Relaxed structures: TiAl on AlGaSb2(001)

The contact is strained to fit the semiconductor's face, in one or more orientations, and the learned potential PET-MAD chose the terminations. DFT then relaxed each cell, with the semiconductor's middle held.

A periodic cell with two interfaces (Al23Ga11Sb18Ti19), relaxed in r2SCAN:
71
Lattice="4.3582 4.3582 0 -4.3582 4.3582 0 -2.7139 -0.4532 40.7194" pbc="T T T"
Sb -2.179 4.358 0
Sb 2.179 4.358 0
Al -2.179 2.179 1.544
Al -2.179 6.537 1.544
Sb 0 2.179 3.088
Sb 0 6.537 3.088
Ga -4.358 4.358 4.62
Ga 0 4.358 4.62
Sb -2.179 4.358 6.152
Sb 2.179 4.358 6.152
Al -2.194 2.173 7.697
Al -2.198 6.539 7.694
Sb -0.016 2.514 9.23
Sb -0.022 6.226 9.234
Ga -4.338 4.373 9.887
Ga -0.048 2.933 11.996
Sb -2.733 4.156 12.044
Sb 2.69 4.397 11.982
Ga 0.162 5.777 11.967
Ti -2.208 1.97 14.007
Ti 0.522 1.35 14.123
Ti -1.08 4.629 14.137
Ti -0.472 7.399 14.153
Ga 1.377 3.8 14.465
Al -2.983 3.829 16.143
Al -1.208 0.393 16.222
Al -0.44 2.93 16.231
Al 0.502 5.631 16.219
Al -2.086 6.397 16.216
Ti -1.22 4.68 18.246
Ti -0.389 7.347 18.241
Ti -2.139 2.067 18.336
Ti 1.374 3.834 18.342
Ti -3.843 5.607 18.251
Al -1.217 0.335 20.335
Al -0.37 2.961 20.331
Al -2.998 3.854 20.323
Al 0.463 5.583 20.329
Al -2.112 6.433 20.337
Ti -2.116 2.082 22.287
Ti 1.385 3.853 22.358
Ti -1.269 4.672 22.403
Ti -3.881 5.613 22.423
Ti -0.364 7.298 22.419
Al -3.022 3.872 24.435
Al 0.487 5.521 24.427
Al -1.232 0.329 24.467
Al -0.343 2.983 24.452
Al -2.141 6.461 24.533
Ga -2.152 2.134 26.239
Ti -4.625 2.824 26.437
Ti -1.329 4.613 26.515
Ti -4.008 5.697 26.608
Ti 1.527 4.006 26.698
Ti -3.021 1.768 28.702
Al -2.124 6.099 28.7
Sb -5.06 4.15 28.773
Sb -0.336 3.739 28.87
Al -0.758 1.754 30.632
Sb -3.219 1.748 31.547
Sb -2.639 6.055 31.464
Ga -2.706 3.884 33.041
Ga 1.644 3.92 33.006
Sb -4.893 3.905 34.567
Sb -0.535 3.905 34.567
Al -0.535 1.726 36.112
Al -0.535 6.084 36.112
Sb -2.714 1.726 37.656
Sb -2.714 6.084 37.656
Ga -2.714 3.905 39.188
Ga 1.644 3.905 39.188

A periodic cell with two interfaces (Al47Ga16Sb37Ti28), relaxed in r2SCAN:
128
Lattice="8.7165 0 0 0 8.7165 0 -1.9632 -2.9516 39.4113" pbc="T T T"
Sb 2.179 0 0
Sb 6.537 0 0
Sb 2.179 4.358 0
Sb 6.537 4.358 0
Al 2.179 2.179 1.544
Al 6.537 2.179 1.544
Al 2.179 6.537 1.544
Al 6.537 6.537 1.544
Sb 0 2.179 3.088
Sb 4.358 2.179 3.088
Sb 0 6.537 3.088
Sb 4.358 6.537 3.088
Ga 0 0 4.62
Ga 4.358 0 4.62
Ga 0 4.358 4.62
Ga 4.358 4.358 4.62
Sb 2.179 0 6.152
Sb 6.537 0 6.152
Sb 2.179 4.358 6.152
Sb 6.537 4.358 6.152
Al 2.215 2.162 7.652
Al 2.214 6.555 7.652
Al 6.525 2.204 7.759
Al 6.528 6.513 7.76
Sb 0.101 2.242 9.239
Sb 0.104 6.481 9.245
Sb 4.279 2.112 9.326
Sb 4.28 6.601 9.323
Ga 6.126 0 10.331
Ga -0.169 0.007 10.718
Ga 0.633 4.359 10.82
Ga 3.951 4.357 10.768
Ti 3.817 -0.005 11.301
Sb 2.235 1.595 12.931
Sb 2.234 7.109 12.931
Sb 5.435 1.573 12.965
Al 2.373 4.351 12.978
Al 5.252 4.353 13.024
Sb 5.437 7.13 12.961
Al -0.502 1.361 13.131
Al -0.514 4.349 13.072
Al -0.504 7.339 13.135
Ti 3.83 -0.008 14.897
Ti 0.926 2.917 15.031
Ti 3.833 2.916 15.03
Ti 6.777 2.931 15.008
Ti 0.923 5.785 15.032
Ti 3.831 5.793 15.028
Ti 6.776 5.773 15.012
Ti 0.949 -0.011 15.094
Ti 6.761 -0.01 15.073
Al 2.418 1.438 16.965
Al 5.289 1.442 16.954
Al -0.521 1.457 16.974
Al -0.519 4.353 16.979
Al 2.4 4.355 16.975
Al 5.302 4.355 16.96
Al -0.518 7.242 16.984
Al 2.416 7.261 16.976
Al 5.286 7.26 16.964
Ti 0.948 0.005 18.898
Ti 3.854 0.008 18.936
Ti 6.747 0.005 18.911
Ti 0.941 2.886 18.909
Ti 3.855 2.882 18.901
Ti 6.748 2.888 18.928
Ti 0.941 5.804 18.932
Ti 3.855 5.811 18.924
Ti 6.747 5.803 18.941
Al -0.496 -1.417 20.835
Al 2.396 -1.414 20.82
Al 5.292 -1.417 20.838
Al 2.395 1.45 20.849
Al -0.496 4.308 20.833
Al 2.396 4.31 20.818
Al 5.286 4.31 20.834
Al -0.497 1.445 20.861
Al 5.292 1.446 20.863
Ti 0.965 5.813 22.691
Ti 3.828 5.812 22.692
Ti 6.755 5.797 22.683
Ti 0.979 0.007 22.837
Ti 3.814 0.006 22.835
Ti 6.757 -0.004 22.825
Ti 0.976 2.885 22.834
Ti 3.814 2.888 22.839
Ti 6.753 2.897 22.836
Al -0.558 -1.529 24.556
Al 5.353 -1.527 24.556
Al -0.499 4.412 24.573
Al 2.393 4.375 24.555
Al 5.29 4.412 24.576
Al -0.574 1.454 24.674
Al 5.369 1.453 24.674
Sb 2.397 -1.526 24.903
Al 2.397 1.567 25.004
Sb 0.373 1.429 27.104
Sb 4.42 1.429 27.103
Sb -0.519 5.764 27.132
Sb 5.312 5.765 27.131
Al 0.179 -0.739 28.613
Al 4.612 -0.739 28.612
Al 0.166 3.566 28.641
Al 4.626 3.567 28.64
Sb 2.395 -0.837 30.129
Sb 2.396 3.658 30.136
Sb 6.753 -0.733 30.215
Sb 6.754 3.558 30.245
Ga 2.395 1.407 31.655
Ga 2.395 5.77 31.741
Ga 6.753 5.778 31.726
Ga 6.753 1.402 31.772
Sb 0.216 1.407 33.259
Sb 4.574 1.407 33.259
Sb 0.216 5.765 33.259
Sb 4.574 5.765 33.259
Al 0.216 -0.772 34.803
Al 4.574 -0.772 34.803
Al 0.216 3.586 34.803
Al 4.574 3.586 34.803
Sb 2.395 -0.772 36.348
Sb 6.753 -0.772 36.348
Sb 2.395 3.586 36.348
Sb 6.753 3.586 36.348
Ga 2.395 1.407 37.88
Ga 6.753 1.407 37.88
Ga 2.395 5.765 37.88
Ga 6.753 5.765 37.88
